Relaxed structures from a DFT study of SiCl adsorbed on Ru/Si-terminated CsCl-type RuSi(110)

They can include metastable forms and reference structures, such as a clean host or a free molecule. Learned potentials proposed many of the starting structures, and made any amorphous part.

A slab (ClRu32Si33), relaxed in rev-vdW-DF2 with the first 32 atoms held:
66
Lattice="10.1525 0 0 -3.3842 9.5719 0 0 0 22.5" pbc="T T F"
Ru 0.846 1.196 6
Si 3.384 1.196 6
Ru 5.922 1.196 6
Si 8.46 1.196 6
Si 0 3.59 6
Ru 2.538 3.59 6
Si 5.076 3.59 6
Ru 7.614 3.59 6
Ru -0.846 5.982 6
Si 1.692 5.982 6
Ru 4.23 5.982 6
Si 6.768 5.982 6
Si -1.692 8.375 6
Ru 0.846 8.375 6
Si 3.384 8.375 6
Ru 5.922 8.375 6
Si 0 0 8.072
Ru 2.538 0 8.072
Si 5.076 0 8.072
Ru 7.614 0 8.072
Ru -0.846 2.393 8.072
Si 1.692 2.393 8.072
Ru 4.23 2.393 8.072
Si 6.768 2.393 8.072
Si -1.692 4.786 8.072
Ru 0.846 4.786 8.072
Si 3.384 4.786 8.072
Ru 5.922 4.786 8.072
Ru -2.538 7.179 8.072
Si 0 7.179 8.072
Ru 2.538 7.179 8.072
Si 5.076 7.179 8.072
Ru 0.825 1.213 10.122
Ru 5.945 1.18 10.124
Si 0.028 3.629 10.143
Ru 2.538 3.59 10.087
Ru 7.638 3.575 10.124
Ru -0.846 5.982 10.088
Ru 4.229 5.983 10.087
Si 3.357 8.336 10.143
Ru 0.846 8.375 10.088
Ru 5.9 8.39 10.122
Si 3.384 1.197 10.182
Si 8.461 1.196 10.208
Si 5.066 3.597 10.177
Si 1.692 5.983 10.179
Si 6.768 5.983 10.182
Si -1.682 8.369 10.177
Ru 4.207 2.401 12.125
Ru 0.846 4.787 12.121
Ru 5.907 4.805 12.125
Ru -2.523 7.161 12.125
Ru 2.538 7.179 12.121
Ru -0.824 9.565 12.125
Ru 7.619 0.003 12.209
Si 6.69 2.449 12.211
Ru 9.306 2.389 12.207
Si -3.308 9.519 12.211
Si 5.081 0.005 12.293
Si 1.687 2.388 12.296
Si 3.383 4.787 12.284
Si 8.457 4.78 12.293
Si 0.001 7.178 12.284
Si 5.08 7.186 12.296
Si 8.438 1.215 13.984
Cl 8.393 1.253 16.038

A slab (ClRu32Si33), relaxed in rev-vdW-DF2 with the first 32 atoms held:
66
Lattice="10.1525 0 0 -3.3842 9.5719 0 0 0 22.5" pbc="T T F"
Ru 0.846 1.196 6
Si 3.384 1.196 6
Ru 5.922 1.196 6
Si 8.46 1.196 6
Si 0 3.59 6
Ru 2.538 3.59 6
Si 5.076 3.59 6
Ru 7.614 3.59 6
Ru -0.846 5.982 6
Si 1.692 5.982 6
Ru 4.23 5.982 6
Si 6.768 5.982 6
Si -1.692 8.375 6
Ru 0.846 8.375 6
Si 3.384 8.375 6
Ru 5.922 8.375 6
Si 0 0 8.072
Ru 2.538 0 8.072
Si 5.076 0 8.072
Ru 7.614 0 8.072
Ru -0.846 2.393 8.072
Si 1.692 2.393 8.072
Ru 4.23 2.393 8.072
Si 6.768 2.393 8.072
Si -1.692 4.786 8.072
Ru 0.846 4.786 8.072
Si 3.384 4.786 8.072
Ru 5.922 4.786 8.072
Ru -2.538 7.179 8.072
Si 0 7.179 8.072
Ru 2.538 7.179 8.072
Si 5.076 7.179 8.072
Ru 0.847 1.197 10.093
Ru 5.922 1.197 10.122
Ru 2.567 3.57 10.121
Ru 7.625 3.604 10.078
Ru -0.846 5.982 10.093
Ru 4.231 5.983 10.093
Ru 0.835 8.36 10.079
Ru 5.894 8.396 10.121
Si 3.377 1.198 10.196
Si 8.469 1.194 10.195
Si 0.011 3.593 10.175
Si 5.071 3.597 10.195
Si 1.693 5.971 10.175
Si 6.768 5.994 10.175
Si -1.704 8.373 10.175
Si 3.388 8.369 10.196
Ru -0.815 2.413 12.124
Si 6.889 2.564 12.144
Ru 0.856 4.779 12.124
Ru 5.931 4.821 12.123
Ru 2.53 7.142 12.125
Ru 7.604 7.186 12.124
Si 1.571 9.4 12.143
Ru -0.877 9.551 12.124
Ru 7.551 0.045 12.209
Ru 4.293 2.349 12.209
Si 1.743 2.397 12.28
Si 3.397 4.735 12.281
Si -1.654 4.839 12.317
Si -0.038 7.125 12.318
Si 5.063 7.228 12.28
Si 6.716 9.567 12.281
Si 5.921 1.196 13.792
Cl 5.924 1.202 15.854
